Relaxed structures from a DFT study of Pt on W's site at the 1/2⟨111⟩ screw dislocation in W (Im-3m)

They can include metastable forms and reference structures, such as a clean host or a free molecule. Learned potentials proposed many of the starting structures, and made any amorphous part.

The defect in the dipole's cell (PtW692), relaxed in PBEsol with the first 510 atoms held:
693
Lattice="27.0911 -24.573 1.3645 27.0911 24.573 -1.3645 0 0 8.1959" pbc="T T T"
W 27.739 21.22 -1.048
W 14.846 12.286 -0.56
W 38.057 12.286 -0.622
W 18.725 10.058 -0.394
W 34.188 10.056 -0.444
W 18.725 14.513 -0.394
W 34.188 14.516 -0.444
W 18.73 5.598 -0.292
W 22.596 7.825 -0.271
W 30.321 7.82 -0.297
W 26.46 10.053 -0.285
W 22.595 12.285 -0.315
W 30.324 12.285 -0.341
W 26.46 14.517 -0.285
W 22.596 16.746 -0.27
W 30.321 16.75 -0.297
W 30.312 3.35 -0.165
W 26.457 5.587 -0.202
W 26.457 18.983 -0.201
W 30.312 21.222 -0.164
W 18.73 1.13 -0.056
W 9.648 3.382 -0.082
W 22.593 3.359 -0.137
W 44.512 5.593 -0.102
W 26.447 1.117 -0.048
W 26.448 23.455 -0.047
W 40.648 3.377 0.072
W 9.663 7.834 0.073
W 18.719 -3.354 0.215
W 34.16 -3.37 0.227
W 14.889 -1.138 0.218
W 38.027 -1.144 0.23
W 40.638 7.83 0.151
W 47.11 -3.366 0.29
W 13.558 5.616 0.33
W 13.552 10.061 0.293
W 4.501 -1.111 0.377
W 43.255 -1.134 0.372
W 50.966 -1.122 0.412
W 36.764 5.599 0.416
W 36.767 10.057 0.356
W 36.767 14.515 0.355
W 14.84 -5.6 0.491
W 8.349 1.134 0.536
W 47.103 1.11 0.531
W 17.436 7.83 0.506
W 32.897 7.823 0.546
W 17.432 12.285 0.46
W 32.9 12.285 0.502
W 32.897 16.749 0.546
W 38.052 -10.062 0.614
W 38.046 -5.617 0.577
W 21.306 10.056 0.584
W 29.036 10.053 0.603
W 25.172 12.285 0.616
W 21.306 14.514 0.584
W 29.035 14.518 0.603
W 13.577 1.143 0.677
W 36.715 1.137 0.689
W 17.444 3.369 0.681
W 32.885 3.353 0.693
W 21.307 5.595 0.679
W 29.031 5.586 0.688
W 25.172 7.822 0.658
W 25.172 16.748 0.659
W 21.307 18.976 0.68
W 29.031 18.985 0.689
W 10.966 -7.831 0.756
W 41.941 -7.835 0.835
W 10.956 -3.378 0.835
W 25.167 3.355 0.781
W 43.236 3.365 0.773
W 25.166 21.217 0.783
W 21.302 1.125 0.865
W 29.02 1.113 0.852
W 8.365 5.604 0.854
W 43.219 7.826 0.924
W 7.092 -5.594 1.009
W 41.956 -3.383 0.989
W 17.446 -1.116 1.026
W 25.157 -1.118 0.955
W 32.874 -1.131 0.963
W 45.821 -5.601 1.074
W 39.346 1.143 1.141
W 12.257 3.415 1.137
W 39.347 5.603 1.138
W 12.257 7.837 1.137
W 39.348 10.059 1.138
W 49.684 -3.36 1.23
W 7.067 -1.116 1.246
W 17.422 -5.593 1.263
W 36.739 -3.383 1.285
W 45.821 -1.131 1.311
W 16.141 10.059 1.327
W 35.477 12.286 1.317
W 16.141 14.512 1.328
W 36.754 -7.834 1.438
W 13.556 -3.378 1.437
W 3.211 1.126 1.408
W 49.675 1.114 1.422
W 16.149 5.603 1.419
W 35.477 7.826 1.351
W 35.476 16.746 1.351
W 13.547 -12.287 1.528
W 13.547 -7.831 1.515
W 35.459 3.365 1.501
W 20.017 7.828 1.501
W 23.884 10.054 1.53
W 31.611 10.053 1.461
W 20.015 12.285 1.454
W 27.748 12.285 1.518
W 23.884 14.516 1.531
W 31.611 14.518 1.461
W 20.017 16.743 1.502
W 10.935 1.141 1.594
W 41.98 1.137 1.584
W 7.069 3.37 1.591
W 45.81 3.354 1.582
W 23.882 5.591 1.617
W 31.605 5.588 1.551
W 27.747 7.82 1.56
W 27.747 16.75 1.561
W 23.882 18.98 1.618
W 31.605 18.983 1.552
W 40.643 -10.062 1.658
W 40.648 -5.617 1.696
W 16.163 1.133 1.737
W 31.592 1.111 1.744
W 20.019 3.365 1.655
W 27.739 3.351 1.683
W 27.739 21.22 1.684
W 9.673 -5.6 1.781
W 23.876 1.121 1.778
W 27.728 -23.452 1.859
W 44.527 -7.831 1.871
W 20.012 -1.111 1.896
W 27.729 -1.121 1.861
W 35.441 -1.134 1.903
W 10.956 5.617 1.943
W 41.931 5.599 1.859
W 41.928 10.058 1.919
W 44.535 -3.37 2.048
W 40.669 -1.142 2.046
W 5.793 -3.355 2.058
W 16.145 -3.365 2.138
W 9.624 -1.138 2.056
W 38.057 7.83 2.124
W 38.057 12.286 2.11
W 35.455 -5.603 2.22
W 1.929 -1.114 2.218
W 48.393 -1.127 2.232
W 38.048 3.378 2.202
W 14.85 7.834 2.201
W 14.846 12.286 2.172
W 16.128 -7.826 2.288
W 5.783 1.13 2.329
W 52.247 1.117 2.321
W 18.725 10.058 2.338
W 34.188 10.056 2.288
W 18.725 14.513 2.338
W 34.188 14.516 2.288
W 44.537 1.116 2.394
W 14.865 3.382 2.354
W 18.73 5.598 2.44
W 34.182 5.592 2.377
W 30.321 7.82 2.435
W 26.46 10.053 2.447
W 22.595 12.285 2.417
W 30.324 12.285 2.391
W 26.46 14.517 2.447
W 30.321 16.75 2.435
W 39.348 -12.287 2.501
W 12.256 -10.059 2.502
W 39.347 -7.838 2.502
W 12.257 -5.603 2.502
W 39.347 -3.416 2.502
W 12.258 -1.144 2.499
W 26.457 5.587 2.53
W 22.596 7.825 2.461
W 22.596 16.746 2.462
W 26.457 18.983 2.531
W 34.158 1.115 2.613
W 9.648 3.382 2.65
W 22.593 3.359 2.595
W 30.312 3.35 2.567
W 44.512 5.593 2.63
W 30.312 21.222 2.568
W 18.73 1.13 2.676
W 26.447 1.117 2.684
W 26.448 23.455 2.685
W 43.239 -5.604 2.786
W 22.584 -1.114 2.787
W 30.302 -1.126 2.774
W 40.648 3.377 2.804
W 9.663 7.834 2.805
W 8.368 -3.366 2.867
W 18.719 -3.354 2.947
W 40.638 7.83 2.883
W 34.16 -3.37 2.959
W 47.11 -3.366 3.022
W 14.889 -1.138 2.95
W 38.027 -1.144 2.962
W 13.552 10.061 3.025
W 4.501 -1.111 3.109
W 43.255 -1.134 3.104
W 50.966 -1.122 3.144
W 13.558 5.616 3.062
W 36.764 5.599 3.148
W 36.767 10.057 3.088
W 36.767 14.515 3.087
W 14.84 -5.6 3.223
W 17.436 7.83 3.238
W 17.432 12.285 3.192
W 32.9 12.285 3.234
W 38.052 -14.512 3.345
W 14.837 -10.058 3.283
W 38.052 -10.062 3.346
W 38.046 -5.617 3.309
W 8.349 1.134 3.268
W 47.103 1.11 3.263
W 32.897 7.823 3.278
W 21.306 10.056 3.316
W 29.036 10.053 3.335
W 25.172 12.285 3.348
W 21.306 14.514 3.316
W 29.035 14.518 3.335
W 32.897 16.749 3.278
W 13.577 1.143 3.409
W 36.715 1.138 3.421
W 17.444 3.369 3.413
W 32.885 3.353 3.425
W 21.307 5.595 3.411
W 29.031 5.586 3.42
W 25.172 7.822 3.39
W 25.172 16.748 3.391
W 21.307 18.976 3.412
W 29.031 18.985 3.421
W 10.966 -7.831 3.488
W 25.167 3.355 3.513
W 43.236 3.365 3.505
W 25.166 21.217 3.515
W 41.941 -7.835 3.567
W 10.956 -3.378 3.567
W 21.302 1.125 3.597
W 29.02 1.113 3.584
W 8.365 5.604 3.586
W 7.092 -5.594 3.741
W 41.956 -3.383 3.721
W 25.157 -1.118 3.687
W 32.874 -1.131 3.695
W 43.219 7.826 3.656
W 45.821 -5.601 3.806
W 17.446 -1.116 3.758
W 39.346 1.143 3.873
W 12.257 3.415 3.869
W 39.347 5.603 3.87
W 12.257 7.837 3.869
W 39.348 10.059 3.87
W 17.422 -5.593 3.995
W 36.739 -3.383 4.017
W 49.684 -3.36 3.962
W 7.067 -1.116 3.978
W 45.821 -1.131 4.042
W 35.477 12.286 4.049
W 3.211 1.126 4.14
W 35.477 7.826 4.083
W 16.141 10.059 4.059
W 16.141 14.512 4.06
W 35.476 16.746 4.083
W 13.547 -7.831 4.247
W 36.754 -7.834 4.17
W 13.556 -3.378 4.169
W 49.675 1.114 4.154
W 35.459 3.365 4.233
W 16.149 5.603 4.151
W 20.017 7.828 4.233
W 31.611 10.053 4.193
W 20.015 12.285 4.186
W 31.611 14.518 4.193
W 20.017 16.743 4.234
W 13.547 -12.287 4.26
W 10.935 1.141 4.326
W 41.98 1.137 4.316
W 7.069 3.37 4.323
W 45.811 3.354 4.314
W 23.882 5.591 4.349
W 31.605 5.588 4.283
W 27.747 7.82 4.292
W 23.884 10.054 4.262
W 27.748 12.285 4.25
W 23.884 14.516 4.263
W 27.747 16.75 4.293
W 31.605 18.983 4.283
W 40.643 -10.062 4.39
W 40.648 -5.617 4.428
W 20.019 3.365 4.387
W 27.739 3.351 4.415
W 23.882 18.98 4.35
W 27.739 21.22 4.416
W 9.673 -5.6 4.513
W 16.163 1.133 4.469
W 23.876 1.121 4.51
W 31.592 1.111 4.475
W 27.728 -23.452 4.591
W 44.527 -7.831 4.603
W 20.012 -1.111 4.628
W 27.729 -1.121 4.593
W 35.441 -1.134 4.635
W 41.931 5.599 4.591
W 10.956 5.617 4.675
W 41.928 10.058 4.651
W 5.793 -3.355 4.79
W 44.535 -3.37 4.78
W 9.624 -1.138 4.788
W 40.669 -1.142 4.778
W 38.057 12.286 4.842
W 16.145 -3.365 4.87
W 38.048 3.378 4.934
W 14.85 7.834 4.933
W 38.057 7.83 4.856
W 14.846 12.286 4.904
W 16.128 -7.827 5.02
W 35.455 -5.603 4.952
W 1.929 -1.114 4.95
W 48.393 -1.127 4.964
W 34.188 10.056 5.02
W 34.188 14.516 5.02
W 5.783 1.13 5.061
W 44.537 1.116 5.126
W 52.247 1.117 5.053
W 14.865 3.382 5.086
W 34.182 5.592 5.109
W 18.725 10.058 5.07
W 22.595 12.285 5.149
W 30.324 12.285 5.123
W 18.725 14.513 5.07
W 39.348 -12.287 5.233
W 12.256 -10.059 5.234
W 39.347 -7.838 5.234
W 12.257 -5.603 5.234
W 39.347 -3.416 5.234
W 12.258 -1.144 5.231
W 18.73 5.598 5.172
W 22.596 7.825 5.193
W 30.321 7.82 5.167
W 26.46 10.053 5.179
W 26.46 14.517 5.179
W 22.596 16.746 5.194
W 30.321 16.75 5.167
W 34.158 1.115 5.345
W 22.593 3.359 5.327
W 30.312 3.35 5.299
W 26.457 5.587 5.262
W 26.457 18.983 5.263
W 30.312 21.222 5.3
W 18.73 1.13 5.408
W 26.447 1.117 5.416
W 9.648 3.382 5.382
W 44.512 5.593 5.362
W 26.448 23.455 5.417
W 43.239 -5.604 5.518
W 22.584 -1.114 5.519
W 30.302 -1.126 5.506
W 40.648 3.377 5.536
W 9.663 7.834 5.537
W 8.368 -3.366 5.599
W 40.638 7.83 5.615
W 18.719 -3.354 5.679
W 34.16 -3.37 5.691
W 14.889 -1.138 5.682
W 38.027 -1.144 5.694
W 47.11 -3.366 5.754
W 4.501 -1.111 5.841
W 43.255 -1.134 5.836
W 13.558 5.616 5.794
W 13.552 10.061 5.757
W 36.767 10.057 5.819
W 36.767 14.515 5.819
W 50.966 -1.122 5.876
W 36.764 5.599 5.88
W 17.432 12.285 5.924
W 14.837 -10.058 6.015
W 14.84 -5.6 5.955
W 38.046 -5.617 6.041
W 8.349 1.134 6
W 47.103 1.11 5.995
W 17.436 7.83 5.97
W 32.897 7.823 6.01
W 21.306 10.056 6.048
W 32.9 12.285 5.966
W 21.306 14.514 6.048
W 32.897 16.749 6.01
W 38.052 -14.512 6.077
W 38.052 -10.062 6.078
W 13.577 1.143 6.141
W 17.444 3.369 6.145
W 21.307 5.595 6.143
W 25.172 7.822 6.122
W 29.036 10.053 6.067
W 25.172 12.285 6.08
W 29.035 14.518 6.067
W 25.172 16.748 6.123
W 21.307 18.976 6.144
W 10.966 -7.831 6.22
W 36.715 1.138 6.153
W 25.167 3.355 6.245
W 32.885 3.353 6.157
W 43.236 3.365 6.237
W 29.031 5.586 6.152
W 29.031 18.985 6.153
W 25.166 21.217 6.247
W 41.941 -7.835 6.299
W 10.956 -3.378 6.299
W 21.302 1.125 6.329
W 29.02 1.113 6.316
W 8.365 5.604 6.318
W 25.157 -1.118 6.419
W 32.874 -1.131 6.427
W 43.219 7.826 6.388
W 7.092 -5.594 6.473
W 45.821 -5.601 6.538
W 41.956 -3.383 6.453
W 17.446 -1.116 6.49
W 39.346 1.143 6.604
W 12.257 3.415 6.601
W 39.347 5.603 6.602
W 12.257 7.837 6.601
W 39.348 10.059 6.602
W 17.422 -5.593 6.727
W 36.739 -3.383 6.749
W 49.684 -3.36 6.693
W 7.067 -1.116 6.71
W 45.821 -1.131 6.774
W 35.477 7.826 6.815
W 16.141 10.059 6.791
W 35.477 12.286 6.781
W 16.141 14.512 6.792
W 35.476 16.746 6.815
W 36.754 -7.834 6.902
W 13.556 -3.378 6.901
W 3.211 1.126 6.872
W 49.675 1.114 6.886
W 16.149 5.603 6.883
W 31.611 10.053 6.925
W 20.015 12.285 6.918
W 31.611 14.518 6.926
W 13.547 -12.287 6.992
W 13.547 -7.831 6.979
W 41.98 1.137 7.048
W 35.459 3.365 6.965
W 45.81 3.354 7.046
W 31.605 5.588 7.015
W 20.017 7.828 6.965
W 27.747 7.82 7.024
W 23.884 10.054 6.994
W 27.748 12.285 6.982
W 23.884 14.516 6.995
W 20.017 16.743 6.966
W 27.747 16.75 7.025
W 31.605 18.983 7.016
W 40.643 -10.062 7.122
W 10.935 1.141 7.058
W 7.069 3.37 7.055
W 20.019 3.365 7.119
W 27.739 3.351 7.147
W 23.882 5.591 7.081
W 23.882 18.98 7.082
W 9.673 -5.6 7.245
W 40.648 -5.617 7.16
W 16.163 1.133 7.201
W 23.876 1.121 7.242
W 31.592 1.111 7.208
W 27.728 -23.452 7.323
W 44.527 -7.831 7.335
W 27.729 -1.121 7.325
W 41.931 5.599 7.323
W 20.012 -1.111 7.36
W 35.441 -1.134 7.367
W 10.956 5.617 7.407
W 41.928 10.058 7.383
W 5.793 -3.355 7.522
W 44.535 -3.37 7.512
W 9.624 -1.138 7.52
W 40.669 -1.142 7.51
W 16.145 -3.365 7.602
W 38.057 7.83 7.588
W 35.455 -5.603 7.684
W 1.929 -1.114 7.682
W 48.393 -1.127 7.696
W 38.048 3.378 7.666
W 14.85 7.834 7.665
W 16.128 -7.827 7.752
W 5.783 1.13 7.793
W 52.247 1.117 7.785
W 14.865 3.382 7.819
W 34.182 5.592 7.841
W 44.537 1.116 7.858
W 39.348 -12.287 7.966
W 12.256 -10.059 7.966
W 39.347 -7.838 7.966
W 12.257 -5.603 7.966
W 39.347 -3.416 7.966
W 12.258 -1.144 7.963
W 34.158 1.115 8.077
W 43.239 -5.604 8.25
W 30.302 -1.126 8.238
W 8.368 -3.366 8.331
W 22.584 -1.114 8.251
W 14.837 -10.058 8.748
W 38.052 -14.512 8.809
W 4.494 3.366 0.618
W 47.09 5.59 0.723
W 29.012 -3.358 1.043
W 25.147 -18.983 1.107
W 25.147 -5.589 1.108
W 21.292 -3.352 1.071
W 32.875 -18.974 1.197
W 21.285 -16.75 1.204
W 29.015 -16.758 1.171
W 25.158 -14.492 1.21
W 21.272 -12.286 1.245
W 28.974 -12.286 1.247
W 25.158 -10.079 1.21
W 21.285 -7.822 1.204
W 29.015 -7.814 1.172
W 32.874 -5.598 1.199
W 32.878 -14.513 1.302
W 32.878 -10.059 1.302
W 17.415 -14.517 1.35
W 17.416 -10.056 1.35
W 36.758 -12.287 1.467
W 23.866 -21.22 1.955
W 27.721 -18.98 2.021
W 27.721 -5.592 2.022
W 23.866 -3.353 1.956
W 31.585 -3.366 1.984
W 23.857 -16.752 2.076
W 31.586 -16.743 2.137
W 27.737 -14.556 2.094
W 23.825 -12.286 2.113
W 27.737 -10.015 2.095
W 23.857 -7.82 2.077
W 31.587 -7.829 2.139
W 19.999 -5.589 2.088
W 19.995 -14.518 2.177
W 31.591 -12.286 2.185
W 19.995 -10.054 2.178
W 35.463 -14.513 2.311
W 16.128 -12.286 2.322
W 35.463 -10.06 2.312
W 48.384 3.352 2.438
W 26.437 -21.218 2.856
W 26.438 -3.355 2.858
W 22.573 -18.987 2.951
W 30.298 -18.978 2.958
W 26.432 -16.75 2.978
W 22.569 -14.518 3.036
Pt 26.469 -12.285 3.026
W 22.569 -10.053 3.036
W 26.432 -7.822 2.978
W 22.573 -5.586 2.951
W 30.298 -5.594 2.959
W 18.707 -16.75 3.093
W 34.169 -16.743 3.133
W 30.298 -14.515 3.056
W 18.704 -12.286 3.136
W 30.298 -10.057 3.056
W 18.707 -7.823 3.093
W 34.169 -7.83 3.134
W 34.174 -12.286 3.18
W 4.494 3.366 3.35
W 47.09 5.588 3.455
W 29.011 -21.213 3.774
W 25.148 -18.983 3.839
W 25.148 -5.589 3.84
W 21.293 -3.352 3.804
W 29.011 -3.36 3.776
W 32.874 -18.972 3.93
W 21.284 -16.75 3.935
W 29.009 -16.747 3.91
W 25.124 -14.547 3.931
W 25.123 -10.024 3.932
W 21.283 -7.822 3.936
W 29.009 -7.825 3.911
W 32.874 -5.6 3.931
W 32.878 -14.514 4.033
W 21.28 -12.286 3.981
W 29.056 -12.286 3.971
W 32.879 -10.058 4.033
W 17.417 -14.517 4.082
W 17.417 -10.056 4.082
W 36.758 -12.287 4.199
W 23.865 -21.222 4.687
W 23.865 -3.351 4.688
W 31.585 -3.366 4.716
W 27.722 -18.979 4.752
W 23.852 -16.76 4.814
W 27.703 -14.488 4.817
W 23.886 -12.286 4.833
W 27.703 -10.083 4.818
W 23.852 -7.812 4.814
W 19.998 -5.588 4.82
W 27.722 -5.593 4.753
W 31.586 -16.743 4.869
W 19.994 -14.518 4.909
W 31.604 -12.286 4.925
W 19.995 -10.055 4.91
W 31.586 -7.829 4.87
W 35.465 -14.513 5.044
W 35.465 -10.06 5.045
W 16.128 -12.286 5.054
W 48.384 3.351 5.17
W 26.438 -21.217 5.587
W 26.438 -3.356 5.589
W 22.574 -18.985 5.683
W 30.297 -18.977 5.69
W 26.434 -16.748 5.711
W 26.434 -7.823 5.712
W 22.574 -5.588 5.684
W 30.297 -5.595 5.691
W 18.708 -16.749 5.825
W 22.568 -14.518 5.769
W 30.298 -14.516 5.789
W 26.431 -12.286 5.786
W 22.568 -10.054 5.769
W 30.298 -10.056 5.789
W 18.708 -7.824 5.825
W 34.168 -16.742 5.865
W 18.705 -12.286 5.869
W 34.171 -12.286 5.914
W 34.168 -7.831 5.865
W 4.494 3.366 6.082
W 47.091 5.59 6.187
W 29.01 -21.213 6.506
W 21.292 -3.352 6.536
W 29.01 -3.36 6.508
W 25.147 -18.984 6.571
W 29.003 -16.737 6.634
W 29.003 -7.835 6.634
W 25.147 -5.587 6.572
W 32.874 -18.972 6.662
W 21.283 -16.752 6.668
W 25.143 -14.517 6.653
W 21.291 -12.286 6.706
W 29.011 -12.286 6.689
W 25.143 -10.054 6.654
W 21.283 -7.82 6.669
W 32.874 -5.6 6.663
W 17.417 -14.517 6.815
W 32.88 -14.514 6.767
W 17.418 -10.056 6.814
W 32.88 -10.059 6.767
W 36.758 -12.287 6.931
W 23.866 -21.22 7.419
W 23.866 -3.353 7.42
W 31.585 -3.366 7.448
W 27.722 -18.981 7.483
W 23.863 -16.742 7.547
W 23.863 -7.83 7.548
W 27.722 -5.591 7.484
W 31.588 -16.745 7.6
W 19.993 -14.518 7.641
W 27.72 -14.518 7.572
W 23.855 -12.286 7.586
W 19.993 -10.054 7.641
W 27.72 -10.054 7.572
W 31.588 -7.828 7.601
W 19.999 -5.589 7.552
W 31.577 -12.286 7.658
W 35.462 -14.513 7.775
W 16.128 -12.286 7.786
W 35.463 -10.06 7.776
W 48.383 3.351 7.902
W 26.438 -21.217 8.32
W 26.438 -3.356 8.322
W 22.573 -18.986 8.414
W 30.296 -18.975 8.421
W 26.431 -16.75 8.44
W 26.431 -7.821 8.441
W 22.573 -5.587 8.415
W 30.296 -5.597 8.422
W 22.57 -14.519 8.498
W 30.298 -14.514 8.518
W 26.43 -12.286 8.457
W 22.57 -10.052 8.499
W 30.298 -10.058 8.519
W 18.708 -16.749 8.557
W 34.168 -16.742 8.597
W 18.706 -12.286 8.6
W 34.173 -12.286 8.644
W 18.708 -7.824 8.558
W 34.168 -7.831 8.598
W 29.012 -21.215 9.238

The defect in the perfect supercell (PtW215), relaxed in PBEsol with the first 36 atoms held:
216
Lattice="20.6059 0 -0.9107 11.5908 20.0759 0 0 0 8.1959" pbc="T T T"
W 7.727 8.923 0
W 11.591 11.153 0
W 23.182 13.384 0
W 19.318 15.615 0
W 10.303 8.923 0.911
W 6.439 11.153 0.911
W 18.03 13.384 0.911
W 21.894 15.615 0.911
W 9.015 6.692 1.821
W 9.015 11.153 1.821
W 20.606 13.384 1.821
W 20.606 17.845 1.821
W 7.727 8.923 2.732
W 11.591 11.153 2.732
W 23.182 13.384 2.732
W 19.318 15.615 2.732
W 10.303 8.923 3.643
W 6.439 11.153 3.643
W 18.03 13.384 3.643
W 21.894 15.615 3.643
W 9.015 6.692 4.553
W 9.015 11.153 4.553
W 20.606 13.384 4.553
W 20.606 17.845 4.553
W 7.727 8.923 5.464
W 11.591 11.153 5.464
W 23.182 13.384 5.464
W 19.318 15.615 5.464
W 10.303 8.923 6.375
W 6.439 11.153 6.375
W 18.03 13.384 6.375
W 21.894 15.615 6.375
W 9.015 6.692 7.285
W 9.015 11.153 7.285
W 20.606 13.384 7.285
W 20.606 17.845 7.285
W 7.727 0 0
W 15.454 0.001 -0.001
W 3.865 2.23 -0.001
W 11.591 2.231 -0.001
Pt 19.317 2.223 -0.003
W 7.727 4.461 0
W 15.455 4.462 -0.001
W 3.864 6.691 0
W 11.591 6.692 0
W 19.318 6.691 -0.001
W 15.454 8.923 0
W 23.182 8.924 -0.001
W 19.318 11.154 -0.001
W 7.728 13.384 0
W 15.454 13.384 0
W 11.591 15.615 0
W 27.045 15.613 0
W 15.454 17.846 0
W 23.181 17.846 0
W 2.576 0 0.91
W 10.304 0 0.91
W 6.439 2.231 0.911
W 14.166 2.232 0.911
W 2.576 4.461 0.91
W 10.304 4.461 0.91
W 18.013 4.496 0.921
W 6.44 6.692 0.91
W 14.167 6.691 0.91
W 21.894 6.692 0.911
W 18.03 8.923 0.91
W 14.167 11.153 0.91
W 21.893 11.153 0.911
W 10.303 13.384 0.911
W 25.758 13.385 0.91
W 14.167 15.614 0.91
W 10.303 17.846 0.911
W 18.03 17.845 0.91
W 25.757 17.846 0.911
W 29.6 20.044 0.922
W 5.151 0 1.821
W 12.88 0.001 1.821
W 20.59 0.029 1.798
W 1.324 2.232 1.832
W 9.015 2.23 1.821
W 16.772 2.232 1.8
W 20.591 4.436 1.801
W 5.151 4.462 1.821
W 12.88 4.461 1.821
W 16.737 6.701 1.825
W 5.151 8.922 1.821
W 12.878 8.924 1.822
W 20.606 8.921 1.82
W 16.742 11.153 1.821
W 24.469 11.153 1.822
W 12.879 13.384 1.822
W 9.015 15.615 1.821
W 16.742 15.615 1.821
W 24.469 15.614 1.822
W 12.879 17.844 1.822
W 28.327 17.836 1.826
W 7.728 0 2.732
W 15.454 0.002 2.733
W 3.874 2.23 2.736
W 11.591 2.231 2.732
W 7.728 4.461 2.732
W 15.455 4.461 2.732
W 3.863 6.691 2.731
W 11.592 6.692 2.732
W 19.319 6.692 2.733
W 15.454 8.922 2.734
W 23.182 8.923 2.731
W 19.318 11.153 2.731
W 7.727 13.383 2.733
W 15.454 13.384 2.732
W 11.59 15.617 2.731
W 27.046 15.616 2.734
W 15.453 17.846 2.731
W 23.183 17.846 2.732
W 19.317 2.23 2.76
W 2.575 -0.001 3.642
W 10.304 0 3.642
W 18.03 0.001 3.643
W 6.439 2.231 3.643
W 14.176 2.231 3.636
W 2.576 4.463 3.643
W 10.303 4.461 3.642
W 18.03 4.462 3.641
W 6.439 6.691 3.642
W 14.166 6.694 3.643
W 21.89 6.683 3.636
W 18.03 8.923 3.643
W 14.167 11.152 3.643
W 21.892 11.152 3.642
W 10.303 13.385 3.643
W 25.758 13.385 3.642
W 14.166 15.614 3.642
W 10.304 17.847 3.644
W 18.03 17.846 3.642
W 25.757 17.845 3.644
W 12.873 17.855 4.545
W 5.151 0 4.553
W 12.879 0.001 4.553
W 1.289 2.231 4.553
W 9.015 2.231 4.553
W 16.742 2.232 4.553
W 5.151 4.461 4.553
W 12.879 4.461 4.552
W 20.606 4.461 4.553
W 16.748 6.683 4.56
W 5.152 8.921 4.553
W 12.879 8.922 4.553
W 20.606 8.924 4.552
W 16.743 11.153 4.553
W 24.469 11.152 4.554
W 12.878 13.384 4.553
W 9.015 15.614 4.554
W 16.742 15.616 4.553
W 24.47 15.617 4.554
W 28.338 17.856 4.56
W 19.321 2.234 5.433
W 0 0 5.464
W 7.727 0 5.464
W 15.455 0 5.463
W 3.855 2.231 5.47
W 11.591 2.231 5.463
W 7.726 4.461 5.463
W 15.455 4.463 5.463
W 3.864 6.693 5.463
W 11.591 6.691 5.464
W 19.317 6.691 5.462
W 15.455 8.923 5.465
W 23.181 8.921 5.461
W 19.318 11.152 5.464
W 7.729 13.385 5.464
W 15.454 13.385 5.463
W 11.59 15.615 5.463
W 27.045 15.614 5.465
W 15.455 17.844 5.462
W 23.182 17.846 5.464
W 2.576 0.001 6.373
W 10.302 0 6.374
W 18.046 0.028 6.395
W 6.439 2.23 6.374
W 14.157 2.232 6.369
W 21.864 2.23 6.394
W 18.046 4.434 6.395
W 2.576 4.46 6.373
W 10.302 4.461 6.373
W 6.439 6.691 6.375
W 14.168 6.692 6.375
W 21.9 6.701 6.369
W 18.031 8.921 6.375
W 14.166 11.153 6.374
W 21.894 11.154 6.373
W 10.303 13.384 6.375
W 25.758 13.384 6.374
W 14.166 15.615 6.372
W 10.302 17.846 6.373
W 18.029 17.846 6.375
W 25.759 17.847 6.375
W 5.15 0.001 7.285
W 12.879 0 7.285
W 9.015 2.231 7.285
W 16.705 2.231 7.274
W 5.15 4.461 7.285
W 12.879 4.462 7.285
W 20.625 4.493 7.274
W 16.742 6.693 7.284
W 5.152 8.924 7.284
W 12.879 8.922 7.286
W 20.606 8.922 7.285
W 16.742 11.153 7.285
W 24.469 11.152 7.286
W 12.879 13.384 7.285
W 9.016 15.617 7.286
W 16.743 15.613 7.285
W 24.47 15.616 7.286
W 12.885 17.836 7.28
W 28.334 17.846 7.285
W 11.611 20.041 8.183
